Relaxed structures: Sn(100) on Sn-ended Ti2SnC(0001) (211 MAX structure)

The metal film is strained to fit the substrate, and the learned potential PET-MAD placed it. DFT then relaxed the substrate's upper half and the film's two nearest planes, with the rest of the film rigid.

The substrate's slab alone (26 C, 26 Sn and 52 Ti atoms), relaxed in r2SCAN+rVV10:
104
Lattice="-3.1561 10.9331 0 -7.8903 -8.1998 0 0 0 34.3197" pbc="T T F"
Ti -7.89 -6.377 5.5
Ti -6.312 -3.644 5.5
Ti -7.89 -0.911 5.5
Ti -4.734 -0.911 5.5
Ti -1.578 -0.911 5.5
Ti -9.468 1.822 5.5
Ti -6.312 1.822 5.5
Ti -3.156 1.822 5.5
Ti -7.89 4.556 5.5
Ti -4.734 4.556 5.5
Ti -1.578 4.556 5.5
Ti -6.312 7.289 5.5
Ti -3.156 7.289 5.5
C -6.312 -5.466 6.545
C -7.89 -2.733 6.545
C -4.734 -2.733 6.545
C -9.468 0 6.545
C -6.312 0 6.545
C -3.156 0 6.545
C 0 0 6.545
C -7.89 2.733 6.545
C -4.734 2.733 6.545
C -1.578 2.733 6.545
C -6.312 5.467 6.545
C -3.156 5.467 6.545
C -4.734 8.2 6.545
Ti -7.89 -4.555 7.696
Ti -4.734 -4.555 7.696
Ti -9.468 -1.822 7.696
Ti -6.312 -1.822 7.696
Ti -3.156 -1.822 7.696
Ti -7.89 0.912 7.696
Ti -4.734 0.912 7.696
Ti -1.578 0.911 7.696
Ti -9.468 3.645 7.696
Ti -6.312 3.645 7.696
Ti -3.156 3.645 7.696
Ti -4.734 6.378 7.696
Ti -3.156 9.111 7.696
Sn -7.89 -6.378 10.012
Sn -6.312 -3.644 10.012
Sn -7.89 -0.911 10.012
Sn -4.734 -0.911 10.012
Sn -1.578 -0.911 10.012
Sn -9.468 1.822 10.012
Sn -6.312 1.822 10.012
Sn -3.156 1.822 10.012
Sn -7.89 4.555 10.012
Sn -4.734 4.556 10.012
Sn -1.578 4.556 10.012
Sn -6.312 7.289 10.012
Sn -3.156 7.289 10.012
Ti -7.889 -4.555 12.328
Ti -4.734 -4.554 12.325
Ti -9.466 -1.819 12.325
Ti -6.31 -1.82 12.325
Ti -3.154 -1.818 12.328
Ti -7.888 0.913 12.325
Ti -4.73 0.914 12.328
Ti -1.576 0.913 12.333
Ti -9.468 3.646 12.328
Ti -6.308 3.646 12.325
Ti -3.152 3.646 12.328
Ti -4.732 6.383 12.325
Ti -3.155 9.115 12.328
C -6.312 -5.466 13.447
C -7.887 -2.73 13.443
C -4.733 -2.731 13.442
C -9.466 0.002 13.443
C -6.31 0.003 13.444
C -7.886 2.735 13.442
C -4.729 2.736 13.447
C -6.31 5.47 13.44
C -3.153 5.471 13.442
C -4.733 8.205 13.447
C -3.155 0.003 13.451
C -11.043 2.735 13.451
C -1.575 2.737 13.451
Ti -6.31 -3.641 14.544
Ti -7.888 -0.908 14.545
Ti -4.734 -0.91 14.545
Ti -9.462 1.824 14.544
Ti -6.309 1.825 14.545
Ti -7.883 4.557 14.542
Ti -4.732 4.564 14.542
Ti -1.575 4.562 14.544
Ti -6.314 7.288 14.543
Ti -3.152 7.292 14.544
Ti -7.884 -6.374 14.554
Ti -1.576 -0.911 14.554
Ti -3.155 1.828 14.554
Sn -7.888 -4.56 17.018
Sn -4.743 -4.559 17.028
Sn -9.464 -1.811 17.041
Sn -6.311 -1.819 17.045
Sn -3.17 -1.818 17.023
Sn -7.881 0.915 17.044
Sn -4.718 0.922 17.024
Sn -9.451 3.638 17.018
Sn -6.292 3.645 17.027
Sn -3.147 3.667 17.02
Sn -4.733 6.401 17.03
Sn -3.161 9.125 17.015
Sn -1.572 0.917 17.153

The strained film alone (48 Sn atoms), relaxed in r2SCAN+rVV10:
48
Lattice="-3.1561 10.9331 0 -7.8903 -8.1998 0 0 0 34.3197" pbc="T T F"
Sn -9.939 -0.556 19.941
Sn -8.335 -6.054 19.954
Sn -5.208 -5.08 19.983
Sn -7.283 -2.765 19.982
Sn -4.059 -1.801 19.995
Sn -0.905 -0.921 19.982
Sn -6.782 0.332 19.989
Sn -3.613 1.292 19.994
Sn -8.782 2.748 19.97
Sn -5.651 3.625 19.967
Sn -2.517 4.537 20.002
Sn -5.212 6.729 19.974
Sn -8.018 -5.913 22.918
Sn -4.862 -5.02 22.919
Sn -7.556 -2.83 22.917
Sn -4.406 -1.921 22.915
Sn -1.246 -1.009 22.926
Sn -9.601 -0.475 22.899
Sn -6.439 0.455 22.918
Sn -3.278 1.354 22.918
Sn -9.147 2.634 22.913
Sn -5.988 3.543 22.909
Sn -2.846 4.449 22.934
Sn -4.867 6.838 22.915
Sn -5.428 -5.181 25.91
Sn -7.007 -2.676 25.91
Sn -3.85 -1.765 25.91
Sn -7.006 0.285 25.91
Sn -3.85 1.197 25.91
Sn -0.694 2.108 25.91
Sn -8.585 2.791 25.91
Sn -5.428 3.702 25.91
Sn -2.272 4.613 25.91
Sn -5.428 6.663 25.91
Sn -2.272 7.574 25.91
Sn -3.85 10.08 25.91
Sn -7.796 -5.864 28.843
Sn -7.796 -2.903 28.843
Sn -4.639 -1.992 28.843
Sn -1.483 -1.081 28.843
Sn -9.374 -0.398 28.843
Sn -6.218 0.513 28.843
Sn -3.061 1.424 28.843
Sn -9.374 2.563 28.843
Sn -6.218 3.474 28.843
Sn -3.061 4.385 28.843
Sn -7.796 5.98 28.843
Sn -4.64 6.891 28.843

The substrate's slab alone (26 C, 26 Sn and 52 Ti atoms), relaxed in r2SCAN+rVV10:
104
Lattice="-3.1561 10.9331 0 -7.8903 -8.1998 0 0 0 34.3197" pbc="T T F"
Ti -7.89 -6.377 5.5
Ti -6.312 -3.644 5.5
Ti -7.89 -0.911 5.5
Ti -4.734 -0.911 5.5
Ti -1.578 -0.911 5.5
Ti -9.468 1.822 5.5
Ti -6.312 1.822 5.5
Ti -3.156 1.822 5.5
Ti -7.89 4.556 5.5
Ti -4.734 4.556 5.5
Ti -1.578 4.556 5.5
Ti -6.312 7.289 5.5
Ti -3.156 7.289 5.5
C -6.312 -5.466 6.545
C -7.89 -2.733 6.545
C -4.734 -2.733 6.545
C -9.468 0 6.545
C -6.312 0 6.545
C -3.156 0 6.545
C 0 0 6.545
C -7.89 2.733 6.545
C -4.734 2.733 6.545
C -1.578 2.733 6.545
C -6.312 5.467 6.545
C -3.156 5.467 6.545
C -4.734 8.2 6.545
Ti -7.89 -4.555 7.696
Ti -4.734 -4.555 7.696
Ti -9.468 -1.822 7.696
Ti -6.312 -1.822 7.696
Ti -3.156 -1.822 7.696
Ti -7.89 0.912 7.696
Ti -4.734 0.912 7.696
Ti -1.578 0.911 7.696
Ti -9.468 3.645 7.696
Ti -6.312 3.645 7.696
Ti -3.156 3.645 7.696
Ti -4.734 6.378 7.696
Ti -3.156 9.111 7.696
Sn -7.89 -6.378 10.012
Sn -6.312 -3.644 10.012
Sn -7.89 -0.911 10.012
Sn -4.734 -0.911 10.012
Sn -1.578 -0.911 10.012
Sn -9.468 1.822 10.012
Sn -6.312 1.822 10.012
Sn -3.156 1.822 10.012
Sn -7.89 4.555 10.012
Sn -4.734 4.556 10.012
Sn -1.578 4.556 10.012
Sn -6.312 7.289 10.012
Sn -3.156 7.289 10.012
Ti -7.89 -4.556 12.323
Ti -4.734 -4.555 12.323
Ti -9.468 -1.822 12.323
Ti -6.312 -1.822 12.323
Ti -3.156 -1.822 12.323
Ti -7.89 0.911 12.323
Ti -4.734 0.911 12.323
Ti -1.578 0.911 12.323
Ti -9.468 3.644 12.323
Ti -6.312 3.644 12.323
Ti -3.156 3.644 12.323
Ti -4.734 6.378 12.323
Ti -3.156 9.111 12.323
C -6.313 -5.467 13.44
C -7.891 -2.733 13.44
C -4.734 -2.733 13.44
C -9.469 0 13.44
C -6.313 0 13.44
C -3.156 0 13.44
C 0 0 13.44
C -7.891 2.733 13.44
C -4.734 2.733 13.44
C -1.578 2.733 13.44
C -6.312 5.467 13.44
C -3.156 5.467 13.44
C -4.734 8.2 13.44
Ti -7.89 -6.378 14.539
Ti -6.312 -3.644 14.539
Ti -7.89 -0.911 14.539
Ti -4.734 -0.911 14.539
Ti -1.578 -0.911 14.539
Ti -9.468 1.822 14.539
Ti -6.312 1.822 14.539
Ti -3.156 1.822 14.539
Ti -7.89 4.556 14.539
Ti -4.734 4.556 14.539
Ti -1.578 4.556 14.539
Ti -6.312 7.289 14.539
Ti -3.156 7.289 14.539
Sn -7.885 -4.552 17.037
Sn -4.729 -4.552 17.037
Sn -9.463 -1.819 17.037
Sn -6.307 -1.819 17.037
Sn -3.151 -1.819 17.037
Sn -7.885 0.914 17.037
Sn -4.729 0.914 17.037
Sn -1.573 0.914 17.037
Sn -9.463 3.647 17.037
Sn -6.307 3.647 17.037
Sn -3.151 3.647 17.037
Sn -4.729 6.381 17.037
Sn -3.151 9.114 17.037

The strained film alone (48 Sn atoms), relaxed in r2SCAN+rVV10:
48
Lattice="-3.1561 10.9331 0 -7.8903 -8.1998 0 0 0 34.3197" pbc="T T F"
Sn -7.987 -5.666 19.25
Sn -4.831 -4.755 19.25
Sn -9.565 -0.199 19.25
Sn -6.409 0.712 19.25
Sn -3.253 1.623 19.25
Sn -4.831 7.089 19.25
Sn -6.782 -2.358 19.252
Sn -3.626 -1.447 19.252
Sn -8.36 3.109 19.252
Sn -5.204 4.02 19.252
Sn -2.048 4.931 19.252
Sn -3.626 10.398 19.252
Sn -7.607 -5.552 22.169
Sn -7.167 -2.464 22.171
Sn -4.011 -1.553 22.171
Sn -0.855 -0.642 22.171
Sn -9.185 -0.085 22.169
Sn -6.028 0.826 22.169
Sn -2.872 1.737 22.169
Sn -8.745 3.003 22.171
Sn -5.589 3.914 22.171
Sn -2.433 4.825 22.171
Sn -7.607 6.292 22.169
Sn -4.45 7.203 22.169
Sn -8.171 -5.721 25.172
Sn -5.015 -4.809 25.172
Sn -6.593 -2.304 25.172
Sn -3.437 -1.393 25.172
Sn -9.749 -0.254 25.172
Sn -6.593 0.657 25.172
Sn -3.437 1.568 25.172
Sn -8.171 3.163 25.172
Sn -5.015 4.074 25.172
Sn -1.859 4.985 25.172
Sn -5.015 7.035 25.172
Sn -3.437 10.451 25.172
Sn -7.382 -5.493 28.105
Sn -7.382 -2.532 28.105
Sn -4.226 -1.621 28.105
Sn -1.07 -0.709 28.105
Sn -8.96 -0.026 28.105
Sn -5.804 0.885 28.105
Sn -2.648 1.796 28.105
Sn -8.96 2.935 28.105
Sn -5.804 3.846 28.105
Sn -2.648 4.757 28.105
Sn -7.382 6.351 28.105
Sn -4.226 7.263 28.105
